Relaxed structures from a DFT study of atomic Cl adsorbed on bare Ru(10-10)

They can include metastable forms and reference structures, such as a clean host or a free molecule. Learned potentials proposed many of the starting structures, and made any amorphous part.

A slab (ClRu64), relaxed in rev-vdW-DF2 with the first 32 atoms held:
65
Lattice="10.8452 0 0 -5.4226 8.5487 0 0 0 25.1325" pbc="T T F"
Ru 0 1.069 5.027
Ru 2.711 1.069 5.027
Ru 5.423 1.069 5.027
Ru 8.134 1.069 5.027
Ru -2.711 5.343 5.027
Ru 0 5.343 5.027
Ru 2.711 5.343 5.027
Ru 5.423 5.343 5.027
Ru -1.356 3.206 5.81
Ru 1.356 3.206 5.81
Ru 4.066 3.206 5.81
Ru 6.779 3.206 5.81
Ru -4.066 7.48 5.81
Ru -1.356 7.48 5.81
Ru 1.356 7.48 5.81
Ru 4.066 7.48 5.81
Ru 1.356 1.069 7.375
Ru 4.066 1.069 7.375
Ru 6.779 1.069 7.375
Ru 9.49 1.069 7.375
Ru -1.356 5.343 7.375
Ru 1.356 5.343 7.375
Ru 4.066 5.343 7.375
Ru 6.779 5.343 7.375
Ru 0 3.206 8.157
Ru 2.711 3.206 8.157
Ru 5.423 3.206 8.157
Ru 8.134 3.206 8.157
Ru -2.711 7.48 8.157
Ru 0 7.48 8.157
Ru 2.711 7.48 8.157
Ru 5.423 7.48 8.157
Ru 0.001 1.06 9.75
Ru 2.71 1.068 9.75
Ru 5.424 1.068 9.75
Ru 8.134 1.06 9.75
Ru -2.712 5.344 9.75
Ru 0.001 5.344 9.75
Ru 2.711 5.352 9.75
Ru 5.423 5.352 9.75
Ru -1.355 3.208 10.516
Ru 1.355 3.206 10.522
Ru 4.067 3.204 10.516
Ru 6.778 3.206 10.522
Ru -4.058 7.48 10.516
Ru -1.355 7.48 10.529
Ru 1.346 7.48 10.516
Ru 4.066 7.48 10.541
Ru 1.351 1.05 12.074
Ru 6.784 1.05 12.073
Ru 4.066 1.07 12.076
Ru 9.49 1.095 12.057
Ru -1.355 5.342 12.076
Ru 4.066 5.317 12.057
Ru 1.361 5.362 12.073
Ru 6.773 5.362 12.073
Ru 0.006 3.206 12.743
Ru 2.705 3.206 12.743
Ru 5.428 3.206 12.743
Ru 8.128 3.206 12.743
Ru -2.684 7.48 12.763
Ru -0.027 7.48 12.763
Ru 2.728 7.48 12.81
Ru 5.406 7.48 12.81
Cl 4.066 7.48 14.794

A slab (ClRu64), relaxed in vdW-DF2 with the first 32 atoms held:
65
Lattice="11.1785 0 0 -5.5893 8.8114 0 0 0 25.905" pbc="T T F"
Ru 0 1.101 5.181
Ru 2.795 1.101 5.181
Ru 5.589 1.101 5.181
Ru 8.384 1.101 5.181
Ru -2.795 5.507 5.181
Ru 0 5.507 5.181
Ru 2.795 5.507 5.181
Ru 5.589 5.507 5.181
Ru -1.398 3.304 5.988
Ru 1.398 3.304 5.988
Ru 4.191 3.304 5.988
Ru 6.987 3.304 5.988
Ru -4.191 7.71 5.988
Ru -1.398 7.71 5.988
Ru 1.398 7.71 5.988
Ru 4.191 7.71 5.988
Ru 1.398 1.101 7.602
Ru 4.191 1.101 7.602
Ru 6.987 1.101 7.602
Ru 9.782 1.101 7.602
Ru -1.398 5.507 7.602
Ru 1.398 5.507 7.602
Ru 4.191 5.507 7.602
Ru 6.987 5.507 7.602
Ru 0 3.304 8.408
Ru 2.795 3.304 8.408
Ru 5.589 3.304 8.408
Ru 8.384 3.304 8.408
Ru -2.795 7.71 8.408
Ru 0 7.71 8.408
Ru 2.795 7.71 8.408
Ru 5.589 7.71 8.408
Ru 0.001 1.092 10.051
Ru 2.793 1.099 10.05
Ru 5.591 1.099 10.05
Ru 8.384 1.092 10.051
Ru -2.797 5.51 10.05
Ru 0.002 5.51 10.05
Ru 2.795 5.517 10.051
Ru 5.589 5.517 10.051
Ru -1.397 3.308 10.836
Ru 1.397 3.304 10.844
Ru 4.192 3.301 10.836
Ru 6.986 3.304 10.844
Ru -4.184 7.71 10.842
Ru 1.39 7.71 10.842
Ru -1.397 7.71 10.852
Ru 4.191 7.71 10.867
Ru 9.782 1.132 12.431
Ru 4.191 5.477 12.431
Ru 1.392 1.08 12.454
Ru 4.191 1.104 12.457
Ru 6.992 1.08 12.453
Ru -1.397 5.505 12.457
Ru 1.403 5.529 12.453
Ru 6.982 5.529 12.453
Ru 0.007 3.305 13.133
Ru 2.787 3.304 13.133
Ru 5.596 3.304 13.133
Ru 8.377 3.305 13.133
Ru -2.764 7.71 13.156
Ru -0.03 7.71 13.156
Ru 2.805 7.71 13.208
Ru 5.579 7.71 13.208
Cl 4.191 7.71 15.274

A slab (ClRu64), relaxed in RPBE with the first 32 atoms held:
65
Lattice="10.939 0 0 -5.4695 8.6226 0 0 0 25.35" pbc="T T F"
Ru 0 1.078 5.07
Ru 2.735 1.078 5.07
Ru 5.47 1.078 5.07
Ru 8.204 1.078 5.07
Ru -2.735 5.389 5.07
Ru 0 5.389 5.07
Ru 2.735 5.389 5.07
Ru 5.47 5.389 5.07
Ru -1.368 3.234 5.86
Ru 1.368 3.234 5.86
Ru 4.102 3.234 5.86
Ru 6.837 3.234 5.86
Ru -4.102 7.545 5.86
Ru -1.368 7.545 5.86
Ru 1.368 7.545 5.86
Ru 4.102 7.545 5.86
Ru 1.368 1.078 7.439
Ru 4.102 1.078 7.439
Ru 6.837 1.078 7.439
Ru 9.572 1.078 7.439
Ru -1.368 5.389 7.439
Ru 1.368 5.389 7.439
Ru 4.102 5.389 7.439
Ru 6.837 5.389 7.439
Ru 0 3.234 8.228
Ru 2.735 3.234 8.228
Ru 5.47 3.234 8.228
Ru 8.204 3.234 8.228
Ru -2.735 7.545 8.228
Ru 0 7.545 8.228
Ru 2.735 7.545 8.228
Ru 5.47 7.545 8.228
Ru 0.001 1.068 9.836
Ru 2.733 1.077 9.836
Ru 5.471 1.077 9.836
Ru 8.204 1.068 9.836
Ru -2.737 5.39 9.836
Ru 0.002 5.39 9.836
Ru 2.735 5.399 9.836
Ru 5.47 5.399 9.836
Ru -1.367 3.235 10.609
Ru 1.367 3.234 10.615
Ru 4.103 3.232 10.609
Ru 6.836 3.234 10.615
Ru -4.094 7.545 10.611
Ru -1.367 7.545 10.623
Ru 1.359 7.545 10.611
Ru 4.102 7.545 10.636
Ru 1.362 1.058 12.179
Ru 4.102 1.079 12.181
Ru 6.843 1.058 12.178
Ru 9.572 1.102 12.161
Ru -1.367 5.388 12.181
Ru 1.374 5.409 12.178
Ru 4.102 5.365 12.161
Ru 6.832 5.409 12.178
Ru 0.005 3.234 12.846
Ru 2.729 3.233 12.846
Ru 5.475 3.233 12.846
Ru 8.199 3.234 12.846
Ru -2.706 7.545 12.87
Ru -0.029 7.545 12.87
Ru 2.755 7.545 12.923
Ru 5.449 7.545 12.923
Cl 4.102 7.545 14.943

A slab (Ru64), relaxed in rev-vdW-DF2 with the first 32 atoms held:
64
Lattice="10.8452 0 0 -5.4226 8.5487 0 0 0 25.1325" pbc="T T F"
Ru 0 1.069 5.027
Ru 2.711 1.069 5.027
Ru 5.423 1.069 5.027
Ru 8.134 1.069 5.027
Ru -2.711 5.343 5.027
Ru 0 5.343 5.027
Ru 2.711 5.343 5.027
Ru 5.423 5.343 5.027
Ru -1.356 3.206 5.81
Ru 1.356 3.206 5.81
Ru 4.066 3.206 5.81
Ru 6.779 3.206 5.81
Ru -4.066 7.48 5.81
Ru -1.356 7.48 5.81
Ru 1.356 7.48 5.81
Ru 4.066 7.48 5.81
Ru 1.356 1.069 7.375
Ru 4.066 1.069 7.375
Ru 6.779 1.069 7.375
Ru 9.49 1.069 7.375
Ru -1.356 5.343 7.375
Ru 1.356 5.343 7.375
Ru 4.066 5.343 7.375
Ru 6.779 5.343 7.375
Ru 0 3.206 8.157
Ru 2.711 3.206 8.157
Ru 5.423 3.206 8.157
Ru 8.134 3.206 8.157
Ru -2.711 7.48 8.157
Ru 0 7.48 8.157
Ru 2.711 7.48 8.157
Ru 5.423 7.48 8.157
Ru 0 1.069 9.749
Ru 2.711 1.069 9.749
Ru 5.423 1.069 9.749
Ru 8.134 1.069 9.749
Ru -2.711 5.343 9.749
Ru 0 5.343 9.749
Ru 2.711 5.343 9.749
Ru 5.423 5.343 9.749
Ru -1.355 3.206 10.521
Ru 1.356 3.206 10.521
Ru 4.067 3.206 10.521
Ru 6.779 3.206 10.521
Ru -4.066 7.48 10.523
Ru -1.356 7.48 10.521
Ru 1.355 7.48 10.521
Ru 4.066 7.48 10.521
Ru 1.355 1.069 12.076
Ru 4.066 1.069 12.076
Ru 6.778 1.069 12.076
Ru 9.489 1.069 12.076
Ru -1.356 5.343 12.076
Ru 1.355 5.343 12.076
Ru 4.066 5.343 12.076
Ru 6.778 5.342 12.076
Ru 0 3.206 12.752
Ru 2.711 3.206 12.752
Ru 5.423 3.206 12.752
Ru 8.134 3.206 12.752
Ru -2.711 7.48 12.752
Ru 0 7.48 12.752
Ru 2.711 7.48 12.752
Ru 5.423 7.48 12.752

A slab (Ru64), relaxed in vdW-DF2 with the first 32 atoms held:
64
Lattice="11.1785 0 0 -5.5893 8.8114 0 0 0 25.905" pbc="T T F"
Ru 0 1.101 5.181
Ru 2.795 1.101 5.181
Ru 5.589 1.101 5.181
Ru 8.384 1.101 5.181
Ru -2.795 5.507 5.181
Ru 0 5.507 5.181
Ru 2.795 5.507 5.181
Ru 5.589 5.507 5.181
Ru -1.398 3.304 5.988
Ru 1.398 3.304 5.988
Ru 4.191 3.304 5.988
Ru 6.987 3.304 5.988
Ru -4.191 7.71 5.988
Ru -1.398 7.71 5.988
Ru 1.398 7.71 5.988
Ru 4.191 7.71 5.988
Ru 1.398 1.101 7.602
Ru 4.191 1.101 7.602
Ru 6.987 1.101 7.602
Ru 9.782 1.101 7.602
Ru -1.398 5.507 7.602
Ru 1.398 5.507 7.602
Ru 4.191 5.507 7.602
Ru 6.987 5.507 7.602
Ru 0 3.304 8.408
Ru 2.795 3.304 8.408
Ru 5.589 3.304 8.408
Ru 8.384 3.304 8.408
Ru -2.795 7.71 8.408
Ru 0 7.71 8.408
Ru 2.795 7.71 8.408
Ru 5.589 7.71 8.408
Ru 0 1.101 10.05
Ru 2.795 1.101 10.05
Ru 5.589 1.101 10.05
Ru 8.384 1.101 10.05
Ru -2.795 5.507 10.05
Ru 0 5.507 10.05
Ru 2.795 5.507 10.05
Ru 5.589 5.507 10.05
Ru -1.397 3.304 10.845
Ru 1.398 3.304 10.845
Ru 4.192 3.304 10.845
Ru 6.987 3.304 10.845
Ru -4.191 7.71 10.845
Ru -1.398 7.71 10.845
Ru 1.397 7.71 10.845
Ru 4.191 7.71 10.845
Ru 1.397 1.101 12.458
Ru 4.191 1.101 12.458
Ru 6.986 1.101 12.458
Ru 9.781 1.101 12.458
Ru -1.398 5.507 12.458
Ru 1.397 5.507 12.458
Ru 4.191 5.507 12.458
Ru 6.986 5.506 12.458
Ru 0 3.304 13.145
Ru 2.795 3.304 13.145
Ru 5.589 3.304 13.145
Ru 8.384 3.304 13.145
Ru -2.795 7.71 13.145
Ru 0 7.71 13.145
Ru 2.795 7.71 13.145
Ru 5.589 7.71 13.145

A slab (Ru64), relaxed in RPBE with the first 32 atoms held:
64
Lattice="10.939 0 0 -5.4695 8.6226 0 0 0 25.35" pbc="T T F"
Ru 0 1.078 5.07
Ru 2.735 1.078 5.07
Ru 5.47 1.078 5.07
Ru 8.204 1.078 5.07
Ru -2.735 5.389 5.07
Ru 0 5.389 5.07
Ru 2.735 5.389 5.07
Ru 5.47 5.389 5.07
Ru -1.368 3.234 5.86
Ru 1.368 3.234 5.86
Ru 4.102 3.234 5.86
Ru 6.837 3.234 5.86
Ru -4.102 7.545 5.86
Ru -1.368 7.545 5.86
Ru 1.368 7.545 5.86
Ru 4.102 7.545 5.86
Ru 1.368 1.078 7.439
Ru 4.102 1.078 7.439
Ru 6.837 1.078 7.439
Ru 9.572 1.078 7.439
Ru -1.368 5.389 7.439
Ru 1.368 5.389 7.439
Ru 4.102 5.389 7.439
Ru 6.837 5.389 7.439
Ru 0 3.234 8.228
Ru 2.735 3.234 8.228
Ru 5.47 3.234 8.228
Ru 8.204 3.234 8.228
Ru -2.735 7.545 8.228
Ru 0 7.545 8.228
Ru 2.735 7.545 8.228
Ru 5.47 7.545 8.228
Ru 0 1.078 9.835
Ru 2.735 1.078 9.835
Ru 5.47 1.078 9.835
Ru 8.204 1.078 9.835
Ru -2.735 5.389 9.835
Ru 0 5.389 9.835
Ru 2.735 5.389 9.835
Ru 5.47 5.389 9.835
Ru -1.367 3.234 10.614
Ru 1.368 3.234 10.614
Ru 4.103 3.234 10.614
Ru 6.837 3.234 10.614
Ru -4.102 7.545 10.615
Ru -1.368 7.545 10.614
Ru 1.367 7.545 10.614
Ru 4.102 7.545 10.614
Ru 1.367 1.078 12.182
Ru 4.102 1.078 12.182
Ru 6.836 1.078 12.182
Ru 9.571 1.078 12.182
Ru -1.368 5.389 12.182
Ru 1.367 5.389 12.182
Ru 4.102 5.389 12.182
Ru 6.836 5.388 12.182
Ru 0 3.234 12.858
Ru 2.735 3.234 12.858
Ru 5.47 3.234 12.858
Ru 8.204 3.234 12.858
Ru -2.735 7.545 12.858
Ru 0 7.545 12.858
Ru 2.735 7.545 12.858
Ru 5.47 7.545 12.858
